Relaxed point defects in Nd2Ti2O7 (Fd-3m)

Each is one defect in a periodic cell, named by the atoms that it adds and removes. Nearby atoms may have rearranged, and its site needn't be the most stable one. Unless it was free, the lattice is the bulk crystal's, which may come from another functional.

One O vacancy (Nd16O55Ti16), relaxed in r2SCAN:
87
Lattice="0 10.3245 0 -10.3245 0 0 0 0 10.3245" pbc="T T T"
Ti -10.222 0.046 0.046
Nd -2.605 2.581 0
Nd -7.751 7.779 0.027
Ti -2.51 7.782 0.022
O -6.449 3.752 0.849
O -1.307 9.029 0.771
O -3.929 1.291 1.291
O -0.812 1.291 1.291
O -9.059 3.385 1.293
O -3.86 4.41 1.297
O -9.037 6.453 1.291
O -5.949 6.453 1.291
O -1.799 6.453 1.291
O -3.86 8.495 1.284
O -9.059 9.521 1.288
O -6.449 9.153 1.732
O -1.307 3.877 1.81
Ti -10.222 2.536 2.536
Nd -2.605 0 2.581
Nd -7.751 5.126 2.554
Ti -2.51 5.123 2.559
Ti -5.116 7.694 2.609
Nd -0.016 7.727 2.59
Nd -5.02 2.672 2.672
Ti -7.682 10.245 2.661
O -9.059 1.293 3.385
O -3.895 6.469 3.357
O -6.449 0.849 3.752
O -1.307 1.81 3.877
O -9.564 3.868 3.868
O -6.453 3.89 3.89
O -3.332 3.893 3.893
O -1.296 5.944 3.868
O -6.471 7.007 3.856
O -8.559 9.019 3.887
O -4.407 9.046 3.86
O -1.305 9.041 3.865
O -3.86 1.297 4.41
O -9.038 6.439 4.394
Nd -7.751 2.554 5.126
Ti -2.51 2.559 5.123
Ti -10.304 5.157 5.157
Nd -5.209 5.192 5.192
Ti -7.765 7.743 5.163
Nd -2.567 7.736 5.17
Ti -5.116 10.297 5.212
Nd -0.016 10.316 5.179
O -1.296 3.868 5.944
O -6.471 9.049 5.898
O -9.038 4.394 6.439
O -3.895 9.548 6.436
O -9.037 1.291 6.453
O -5.949 1.291 6.453
O -1.799 1.291 6.453
O -3.895 3.357 6.469
O -6.958 6.453 6.453
O -3.866 6.453 6.453
O -0.775 6.453 6.453
O -9.038 8.512 6.467
O -6.471 3.856 7.007
O -1.296 9.037 6.962
Ti -5.116 2.609 7.694
Nd -0.016 2.59 7.727
Ti -7.765 5.163 7.743
Nd -2.567 5.17 7.736
Ti -10.304 7.749 7.749
Nd -5.209 7.713 7.713
Nd -7.751 0.027 7.779
Ti -2.51 0.022 7.782
O -3.86 1.284 8.495
O -9.038 6.467 8.512
O -1.307 0.771 9.029
O -8.559 3.887 9.019
O -4.407 3.86 9.046
O -1.305 3.865 9.041
O -6.471 5.898 9.049
O -1.296 6.962 9.037
O -9.564 9.038 9.038
O -6.453 9.015 9.015
O -3.332 9.013 9.013
O -6.449 1.732 9.153
O -9.059 1.288 9.521
O -3.895 6.436 9.548
Ti -7.682 2.661 10.245
Nd -5.02 10.234 10.234
Ti -5.116 5.212 10.297
Nd -0.016 5.179 10.316
